Relaxed structures: Fm-3m Ca(111) on R-3m Bi2Te2S(0001)

9 cells of Ca(111) on 7 of Bi2Te2S(0001), with [1-10] along [41-50]; the film is strained by −4.4% and −4.4% in the plane and +0.6% along its normal. The learned potential PET-MAD placed the film on the substrate, for up to three pairs of terminations. DFT then relaxed up to 6 Å on each side of the interface, with the rest of the substrate held and the rest of the film rigid, and the same atoms of each slab alone.

The interface (Bi42Ca36S21Te42), relaxed in r2SCAN+rVV10:
141
Lattice="-2.1296 11.0657 0 -8.5184 -7.3771 0 0 0 53.76" pbc="T T F"
Te -6.383 -3.685 7.142
Te -8.512 0.003 7.142
Te -4.253 0.003 7.142
Te -10.642 3.692 7.142
Te -6.383 3.692 7.142
Te -2.124 3.692 7.142
Te -4.253 7.38 7.142
Bi -8.513 -2.454 8.914
Bi -4.254 -2.454 8.914
Bi -6.384 1.235 8.914
Bi -2.124 1.235 8.914
Bi -8.513 4.924 8.914
Bi -4.254 4.924 8.914
Bi -2.124 8.612 8.914
S -8.514 -4.915 10.656
S -6.384 -1.227 10.656
S -2.125 -1.227 10.656
S -8.514 2.462 10.656
S -4.254 2.462 10.656
S -6.384 6.15 10.656
S -2.125 6.15 10.656
Bi -6.389 -3.689 12.38
Bi -8.518 0 12.38
Bi -4.259 0 12.38
Bi 0 0 12.38
Bi -6.389 3.689 12.38
Bi -2.13 3.689 12.38
Bi -4.259 7.377 12.38
Te -8.518 -2.459 14.158
Te -4.259 -2.459 14.158
Te -6.389 1.23 14.158
Te -2.13 1.23 14.158
Te -8.518 4.918 14.158
Te -4.259 4.918 14.158
Te -2.13 8.607 14.158
Te -8.518 -4.918 17.337
Te -6.389 -1.229 17.337
Te -2.13 -1.23 17.337
Te -8.518 2.459 17.337
Te -4.259 2.459 17.337
Te -6.389 6.148 17.337
Te -2.13 6.148 17.337
Bi -6.389 -3.689 19.114
Bi -8.518 0 19.114
Bi -4.259 0 19.114
Bi 0 0 19.114
Bi -6.389 3.689 19.114
Bi -2.13 3.689 19.114
Bi -4.259 7.377 19.114
S -8.518 -2.459 20.844
S -4.259 -2.459 20.844
S -6.389 1.23 20.844
S -2.13 1.23 20.844
S -8.518 4.918 20.844
S -4.259 4.918 20.844
S -2.13 8.607 20.844
Bi -8.518 -4.918 22.574
Bi -6.389 -1.229 22.574
Bi -2.13 -1.23 22.574
Bi -8.518 2.459 22.574
Bi -4.259 2.459 22.574
Bi -6.389 6.148 22.574
Bi -2.13 6.148 22.574
Te -6.389 -3.689 24.351
Te -8.518 0 24.351
Te -4.259 0 24.351
Te 0 0 24.351
Te -6.389 3.689 24.351
Te -2.13 3.689 24.351
Te -4.259 7.377 24.351
Te -8.518 -2.459 27.531
Te -4.259 -2.459 27.531
Te -6.389 1.23 27.531
Te -2.13 1.23 27.531
Te -8.518 4.918 27.531
Te -4.259 4.918 27.531
Te -2.13 8.607 27.531
Bi -8.518 -4.918 29.308
Bi -6.389 -1.229 29.308
Bi -2.13 -1.23 29.308
Bi -8.518 2.459 29.308
Bi -4.259 2.459 29.308
Bi -6.389 6.148 29.308
Bi -2.13 6.148 29.308
S -2.109 10.885 30.844
S -6.347 -3.876 30.922
S -8.671 0.108 31.022
S -6.625 3.814 31.032
Bi -2.806 8.058 31.807
Bi -9.162 -2.896 32.017
Bi -5.578 0.759 32.051
S -3.239 5.377 32.061
S -2.923 0.873 32.451
Bi -8.371 5.022 32.598
S -3.525 -2.762 33.031
Bi -6.169 -1.979 33.24
Bi -1.356 2.341 34.016
Ca -1.722 -0.947 34.16
Bi -6.269 6.186 34.506
Ca -2.895 5.258 34.659
Ca -6.448 1.477 35.048
Te -9.034 3.26 35.344
Te -8.274 -1.067 35.574
Te -3.509 7.792 36.271
Te -4.083 -0.157 36.512
Ca -5.861 -2.693 36.564
Te -4.931 3.62 36.877
Ca -2.146 2.15 37.33
Ca -9.337 1.05 37.492
Ca -7.867 4.759 37.727
Te -8.042 -4.024 38.458
Ca -2.361 -1.599 38.541
Ca -3.56 5.742 38.488
Ca -5.444 1.337 39.226
Te -6.266 7.018 39.297
Ca -8.743 -1.454 40.6
Ca -9.28 2.227 41.216
Ca -7.852 -5.11 41.332
Ca -5.208 -2.224 41.521
Ca -6.447 4.715 41.465
Ca -2.96 3.574 41.571
Ca -3.74 7.358 41.631
Ca -2.285 0.063 41.697
Ca -7.196 -2.903 44.684
Ca -4.356 -0.444 44.684
Ca -7.905 0.786 44.684
Ca -1.517 2.015 44.684
Ca -5.066 3.245 44.684
Ca -8.615 4.474 44.684
Ca -2.227 5.704 44.684
Ca -5.776 6.934 44.684
Ca -2.936 9.393 44.684
Ca -5.776 -4.538 47.865
Ca -2.937 -2.079 47.865
Ca -6.486 -0.849 47.865
Ca -0.097 0.38 47.865
Ca -3.647 1.61 47.865
Ca -7.196 2.84 47.865
Ca -0.807 4.069 47.865
Ca -4.357 5.298 47.865
Ca -1.517 7.758 47.865

The strained slab of Fm-3m Ca(111) alone (Ca36), relaxed in r2SCAN+rVV10:
36
Lattice="-2.1296 11.0657 0 -8.5184 -7.3771 0 0 0 23.04" pbc="T T F"
Ca -8.5 -7.34 6.738
Ca -5.657 -4.879 6.736
Ca -9.208 -3.653 6.735
Ca -2.821 -2.418 6.735
Ca -9.92 0.033 6.736
Ca -3.535 1.269 6.736
Ca -7.083 2.495 6.735
Ca -4.24 4.956 6.738
Ca -6.371 -1.193 6.753
Ca -7.78 -5.284 9.904
Ca -4.942 -2.826 9.907
Ca -8.494 -1.596 9.907
Ca -2.105 -0.364 9.904
Ca -5.653 0.864 9.907
Ca -9.204 2.091 9.904
Ca -2.811 3.324 9.904
Ca -6.363 4.549 9.904
Ca -3.526 7.012 9.904
Ca -7.065 -3.24 13.124
Ca -4.226 -0.781 13.124
Ca -7.775 0.449 13.124
Ca -1.386 1.678 13.124
Ca -4.935 2.908 13.124
Ca -8.485 4.137 13.124
Ca -2.096 5.367 13.124
Ca -5.645 6.596 13.124
Ca -2.806 9.055 13.124
Ca -8.485 -7.334 16.305
Ca -5.646 -4.875 16.305
Ca -9.195 -3.645 16.305
Ca -2.806 -2.416 16.305
Ca -6.356 -1.186 16.305
Ca -9.905 0.043 16.305
Ca -3.516 1.273 16.305
Ca -7.066 2.502 16.305
Ca -4.226 4.961 16.305
